Relaxed structures: Pm-3m HoRh(100) on P42/mnm GeO2(100)

6 cells of HoRh(100) on 5 of GeO2(100), with [012] along [012]; the film is strained by −2.8% and −4.7% in the plane and +4.4% along its normal. The learned potential PET-MAD placed the film on the substrate, for up to three pairs of terminations. DFT then relaxed up to 6 Å on each side of the interface, with the rest of the substrate held and the rest of the film rigid, and the same atoms of each slab alone.

The interface (40 Ge, 24 Ho, 80 O and 24 Rh atoms), relaxed in r2SCAN+rVV10:
168
Lattice="-5.7505 4.3996 0 -2.8753 -8.7991 0 0 0 44.8" pbc="T T F"
O -2.876 -7.196 6.759
O -5.751 -2.797 6.759
O -2.876 -2.797 6.759
O -5.751 1.603 6.759
O -2.876 1.603 6.759
Ge -4.314 -6.675 7.732
Ge -7.189 -2.275 7.732
Ge -4.314 -2.275 7.732
Ge -1.438 -2.275 7.732
Ge -4.314 2.125 7.732
O -5.75 -5.596 8.502
O -2.875 -5.596 8.502
O -5.75 -1.196 8.502
O -2.875 -1.196 8.502
O -5.75 3.203 8.502
O -7.188 -3.476 9.116
O -4.313 -3.476 9.116
O -1.438 -3.476 9.116
O -4.313 0.923 9.116
O -1.438 0.923 9.116
Ge -2.875 -8.797 9.93
Ge -5.75 -4.397 9.93
Ge -2.875 -4.397 9.93
Ge -5.75 0.002 9.93
Ge -2.875 0.002 9.93
O -7.188 -5.254 10.774
O -4.312 -5.254 10.774
O -7.188 -0.855 10.774
O -4.312 -0.855 10.774
O -1.437 -0.855 10.774
O -2.875 -7.454 11.282
O -5.751 -3.055 11.282
O -2.875 -3.055 11.282
O -5.751 1.345 11.282
O -2.875 1.345 11.282
Ge -4.313 -6.599 12.133
Ge -7.188 -2.2 12.133
Ge -4.313 -2.2 12.133
Ge -1.438 -2.2 12.133
Ge -4.313 2.2 12.133
O -5.75 -5.744 12.989
O -2.875 -5.744 12.989
O -5.75 -1.344 12.989
O -2.875 -1.344 12.989
O -5.75 3.055 12.989
O -7.188 -3.544 13.477
O -4.313 -3.544 13.477
O -1.438 -3.544 13.477
O -4.313 0.856 13.477
O -1.438 0.856 13.477
Ge -5.75 -4.4 14.333
Ge -2.875 -4.4 14.333
Ge -5.75 0 14.333
Ge -2.875 0 14.333
Ge 0 0 14.333
O -7.188 -5.255 15.188
O -4.313 -5.255 15.188
O -7.188 -0.856 15.188
O -4.313 -0.856 15.188
O -1.438 -0.856 15.188
O -2.875 -7.455 15.677
O -5.75 -3.055 15.677
O -2.875 -3.055 15.677
O -5.75 1.344 15.677
O -2.875 1.344 15.677
Ge -4.313 -6.599 16.532
Ge -7.188 -2.2 16.532
Ge -4.313 -2.2 16.532
Ge -1.438 -2.2 16.532
Ge -4.313 2.2 16.532
O -5.75 -5.744 17.388
O -2.875 -5.744 17.388
O -5.75 -1.344 17.388
O -2.875 -1.344 17.388
O -5.75 3.055 17.388
O -7.188 -3.544 17.877
O -4.313 -3.544 17.877
O -1.438 -3.544 17.877
O -4.313 0.856 17.877
O -1.438 0.856 17.877
Ge -5.75 -4.4 18.732
Ge -2.875 -4.4 18.732
Ge -5.75 0 18.732
Ge -2.875 0 18.732
Ge 0 0 18.732
O -7.186 -5.247 19.605
O -4.314 -5.238 19.608
O -4.303 -0.859 19.592
O -7.186 -0.849 19.577
O -1.436 -0.847 19.591
O -2.894 -7.431 20.055
O -5.752 -3.06 20.058
O -2.851 -3.056 20.086
O -5.725 1.346 20.085
O -2.869 1.351 20.118
Ge -7.225 -2.196 20.893
Ge -4.301 -2.245 20.897
Ge -1.408 -2.159 20.914
Ge -4.292 -6.563 20.983
Ge -4.295 2.202 20.961
O -5.745 -1.369 21.704
O -2.843 -5.663 21.807
O -2.882 -1.351 21.812
O -5.737 3.078 21.806
O -5.75 -5.731 21.86
O -1.352 -3.504 22.228
O -7.196 -3.454 22.261
O -4.333 -3.496 22.328
O -1.408 0.939 22.314
O -4.318 0.893 22.41
Ge -5.755 -0.131 22.958
Ge -2.866 -8.684 23.118
Ge -5.761 -4.398 23.206
Ge -2.794 -4.182 23.185
Ge -2.909 -0.145 23.272
O -7.101 -0.617 24.131
O -4.607 -0.834 24.159
O -3.961 -5.051 24.274
O -2.667 -2.73 24.338
O -5.012 2.007 25.406
Ho -1.401 -1.665 25.681
Ho -4.303 -3.08 25.755
Ho -2.759 -5.951 25.892
Ho -7.236 -4.615 25.929
Ho -5.67 -0.114 26.027
Ho -2.863 1.371 25.991
Rh -3.542 -8.186 27.585
Rh -5.016 -5.26 27.616
Rh -2.127 -3.764 27.624
Rh -6.41 -2.351 27.625
Rh -3.499 -0.841 27.605
Rh -4.99 2.082 27.797
Ho -2.816 -5.971 29.392
Ho -7.142 -4.508 29.435
Ho -4.264 -3.043 29.373
Ho -1.387 -1.576 29.39
Ho -2.806 1.355 29.439
Ho -5.694 -0.114 29.455
Rh -3.535 -8.175 31.158
Rh -4.973 -5.242 31.158
Rh -2.098 -3.775 31.158
Rh -6.41 -2.309 31.158
Rh -3.535 -0.842 31.158
Rh -4.973 2.091 31.158
Ho -2.816 -5.975 32.919
Ho -7.129 -4.509 32.919
Ho -4.254 -3.042 32.919
Ho -1.379 -1.576 32.919
Ho -5.692 -0.109 32.919
Ho -2.816 1.357 32.919
Rh -3.536 -8.178 34.636
Rh -4.973 -5.245 34.636
Rh -2.098 -3.778 34.636
Rh -6.411 -2.312 34.636
Rh -3.535 -0.845 34.636
Rh -4.973 2.088 34.636
Ho -2.818 -5.981 36.496
Ho -7.131 -4.514 36.496
Ho -4.255 -3.048 36.496
Ho -1.38 -1.581 36.496
Ho -5.693 -0.115 36.496
Ho -2.818 1.352 36.496
Rh -3.535 -8.183 37.982
Rh -4.972 -5.25 37.982
Rh -2.097 -3.784 37.982
Rh -6.41 -2.317 37.982
Rh -3.535 -0.851 37.982
Rh -4.972 2.083 37.982

The strained slab of Pm-3m HoRh(100) alone (24 Ho and 24 Rh atoms), relaxed in r2SCAN+rVV10:
48
Lattice="-5.7505 4.3996 0 -2.8753 -8.7991 0 0 0 25.6" pbc="T T F"
Ho -2.73 -5.795 6.793
Ho -7.042 -4.328 6.793
Ho -4.167 -2.861 6.793
Ho -1.292 -1.395 6.793
Ho -5.605 0.071 6.792
Ho -2.73 1.538 6.793
Rh -3.448 -7.995 8.386
Rh -4.886 -5.062 8.385
Rh -2.011 -3.595 8.385
Rh -6.324 -2.129 8.386
Rh -3.449 -0.662 8.386
Rh -4.886 2.271 8.385
Ho -2.73 -5.795 10.267
Ho -7.042 -4.328 10.267
Ho -4.167 -2.861 10.267
Ho -1.291 -1.395 10.267
Ho -5.605 0.071 10.267
Ho -2.73 1.538 10.267
Rh -3.448 -7.995 12.035
Rh -4.886 -5.062 12.035
Rh -2.01 -3.595 12.035
Rh -6.323 -2.129 12.035
Rh -3.448 -0.662 12.035
Rh -4.886 2.271 12.035
Ho -2.729 -5.795 13.796
Ho -7.042 -4.328 13.796
Ho -4.167 -2.862 13.796
Ho -1.292 -1.395 13.796
Ho -5.605 0.071 13.796
Ho -2.729 1.538 13.796
Rh -3.448 -7.998 15.513
Rh -4.886 -5.065 15.513
Rh -2.011 -3.598 15.513
Rh -6.324 -2.131 15.513
Rh -3.448 -0.665 15.513
Rh -4.886 2.268 15.513
Ho -2.731 -5.801 17.373
Ho -7.044 -4.334 17.373
Ho -4.168 -2.868 17.373
Ho -1.293 -1.401 17.373
Ho -5.606 0.065 17.373
Ho -2.731 1.532 17.373
Rh -3.448 -8.003 18.859
Rh -4.885 -5.07 18.859
Rh -2.01 -3.603 18.859
Rh -6.323 -2.137 18.859
Rh -3.448 -0.67 18.859
Rh -4.885 2.263 18.859
